Relaxed point defects in CuGe12Si16P3 (P1)

Each is one defect in a periodic cell, named by the atoms that it adds and removes. Nearby atoms may have rearranged, and its site needn't be the most stable one. Unless it was free, the lattice is the bulk crystal's, which may come from another functional.

One interstitial F atom (Cu2FGe24P6Si32, charge +1), relaxed in HSE06:
65
Lattice="-3.3647 9.7083 0.0005 -5.6036 1.1777 10.145 7.8337 1.1761 10.1457" pbc="T T T"
Si -2.293 5.42 0.924
Ge -1.188 5.78 3.029
Ge -1.178 8.173 3.492
Si -3.397 8.978 3.682
Si -0.098 1.558 4.028
Ge -2.385 2.246 4.278
Si -2.337 4.601 4.783
Ge 2.13 5.423 4.945
Si -4.562 7.777 5.418
Si -0.078 8.522 5.591
Si 3.193 1.099 6.028
Ge 0.925 1.821 6.152
Ge 0.962 4.178 6.684
Si -1.267 4.973 6.853
Ge -1.281 7.355 7.328
Si 3.188 8.159 7.445
Si -3.53 8.185 7.466
Ge -2.331 1.389 8.12
Ge 4.365 1.405 8.083
Ge -3.355 10.45 8.126
Ge -2.349 3.787 8.643
Ge 4.366 3.803 8.628
Ge -4.661 4.602 8.833
Ge 2.039 4.584 8.827
Ge 2.101 6.985 9.189
Ge -4.573 7.003 9.262
P -6.815 7.803 9.425
P -0.14 7.816 9.438
P -0.21 10.064 9.834
P -6.831 10.001 9.947
Cu -5.476 1.273 9.987
Cu 1.104 1.198 10.12
P 0.989 3.413 10.549
P -5.723 3.436 10.582
Si 5.581 4.271 10.644
Si -1.138 4.268 10.65
Si -1.262 6.606 11.091
Si 3.302 7.288 11.207
Si -3.468 7.435 11.34
Si -3.374 9.733 11.695
Si 0.939 10.511 11.753
Si -5.583 10.407 11.852
Si 2.998 9.421 12.115
Si -2.356 3.061 12.284
Si 4.327 3.113 12.28
Si -4.576 3.897 12.486
Si 2.089 3.864 12.493
Si 2.164 6.143 12.976
Si -4.531 6.177 12.991
Ge -0.107 6.972 13.155
F 2.193 8.626 13.373
Ge -0.218 9.388 13.635
Si -2.491 10.087 13.802
Si 0.992 2.671 14.227
Ge -1.264 3.446 14.422
Si -1.238 5.8 14.919
Ge 3.268 6.588 15.078
Si -3.477 8.938 15.562
Si 1.023 9.709 15.712
Si 4.312 2.266 16.215
Ge 2.052 2.991 16.347
Ge 2.086 5.366 16.834
Si -0.15 6.162 16.986
Ge -0.152 8.538 17.465
Ge -2.306 11.578 18.301

One interstitial F atom (Cu2FGe24P6Si32, charge -1), loosely relaxed in HSE06:
65
Lattice="-3.3647 9.7083 0.0005 -5.6036 1.1777 10.145 7.8337 1.1761 10.1457" pbc="T T T"
Ge -1.255 5.78 2.893
Ge -1.283 8.162 3.467
Si -3.559 8.903 3.67
Si -0.115 1.503 4.029
Ge -2.378 2.268 4.279
Si -2.331 4.639 4.737
Ge 2.11 5.42 4.933
Si -4.593 7.77 5.423
Si -0.114 8.512 5.544
Si 3.202 1.079 6.038
Ge 0.943 1.835 6.132
Ge 0.959 4.198 6.702
Si -1.28 4.994 6.835
Ge -1.288 7.37 7.323
Si -3.537 8.191 7.465
Si 3.182 8.181 7.461
Ge -2.308 1.406 8.116
Ge 4.398 1.352 8.097
Ge -3.333 10.466 8.113
Ge 4.37 3.737 8.649
Ge -2.371 3.815 8.627
Ge 2.058 4.621 8.849
Ge -4.691 4.627 8.852
F 4.472 6.277 9.318
Ge -4.582 7.041 9.27
Ge 2.135 7.039 9.305
P -0.147 7.814 9.442
P -6.801 7.872 9.42
P -0.159 10.037 9.899
P -6.843 10.063 9.907
Cu 1.135 1.178 10.139
Cu -8.939 10.855 10.13
P 0.982 3.421 10.544
P -5.702 3.382 10.562
Si -1.147 4.277 10.644
Si 5.597 4.189 10.688
Si 5.341 6.558 10.925
Si -1.263 6.616 11.096
Si -3.479 7.416 11.36
Si 3.195 7.454 11.438
Si -3.399 9.721 11.714
Si 3.299 9.748 11.736
Si -5.628 10.406 11.849
Si 1.06 10.388 11.848
Si 4.339 3.023 12.3
Si -2.358 3.054 12.283
Si -4.589 3.861 12.482
Si 2.11 3.864 12.474
Si -4.585 6.156 12.994
Si 2.129 6.15 13.034
Ge -0.115 6.96 13.186
Ge -0.173 9.358 13.634
Si -2.461 10.063 13.811
Si 1 2.669 14.168
Ge -1.261 3.43 14.42
Si -1.248 5.784 14.938
Ge 3.253 6.597 15.094
Si -3.497 8.943 15.578
Si 1.032 9.715 15.685
Si 4.334 2.281 16.198
Ge 2.063 2.998 16.277
Ge 2.081 5.363 16.835
Si -0.154 6.153 16.999
Ge -0.149 8.56 17.432
Ge -2.223 11.623 18.249

One interstitial F atom (Cu2FGe24P6Si32, atomic moments summing to 0.5 μB), loosely relaxed in HSE06:
65
Lattice="-3.3647 9.7083 0.0005 -5.6036 1.1777 10.145 7.8337 1.1761 10.1457" pbc="T T T"
Ge -1.254 5.772 2.883
Ge -1.262 8.148 3.464
Si -3.527 8.922 3.599
Si -0.121 1.507 4.034
Ge -2.381 2.282 4.283
Si -2.329 4.652 4.735
Ge 2.109 5.424 4.933
Si -4.589 7.778 5.366
Si -0.106 8.514 5.548
Si 3.207 1.078 6.035
Si -3.483 1.103 6.058
Ge 0.944 1.827 6.143
Ge 0.954 4.191 6.699
Si -1.282 4.987 6.833
Ge -1.289 7.362 7.307
Si -3.533 8.195 7.427
Si 3.185 8.148 7.465
Ge -2.301 1.416 8.118
Ge 4.359 1.364 8.119
Ge -3.339 10.451 8.115
Ge -2.353 3.817 8.639
Ge 4.379 3.747 8.666
Ge -4.668 4.633 8.852
Ge 2.055 4.59 8.85
F 4.505 6.279 9.329
Ge -4.572 7.043 9.251
Ge 2.115 7.004 9.296
P -0.158 7.812 9.427
P -6.788 7.87 9.409
P -0.192 10.032 9.897
P -6.818 10.056 9.912
Cu 1.116 1.189 10.135
Cu -8.921 10.873 10.125
P -5.706 3.399 10.566
P 0.977 3.413 10.564
Si 5.591 4.197 10.712
Si -1.148 4.275 10.665
Si 5.349 6.561 10.917
Si -1.255 6.616 11.094
Si -3.467 7.423 11.346
Si 3.193 7.425 11.412
Si -3.402 9.722 11.708
Si 3.243 9.719 11.686
Si 1.024 10.405 11.83
Si -5.62 10.416 11.861
Si 4.329 3.031 12.314
Si -2.365 3.062 12.299
Si -4.593 3.875 12.497
Si 2.104 3.868 12.502
Si -4.582 6.17 12.984
Si 2.122 6.153 13.038
Ge -0.119 6.958 13.188
Ge -0.165 9.351 13.635
Si -2.449 10.074 13.8
Si 1.002 2.667 14.222
Ge -1.258 3.44 14.43
Si -1.251 5.792 14.944
Ge 3.255 6.601 15.087
Si -3.49 8.947 15.559
Si 1.039 9.719 15.678
Ge 2.09 3.004 16.341
Ge 2.081 5.375 16.849
Si -0.158 6.153 17.002
Ge -0.133 8.558 17.43
Ge -2.292 11.576 18.277
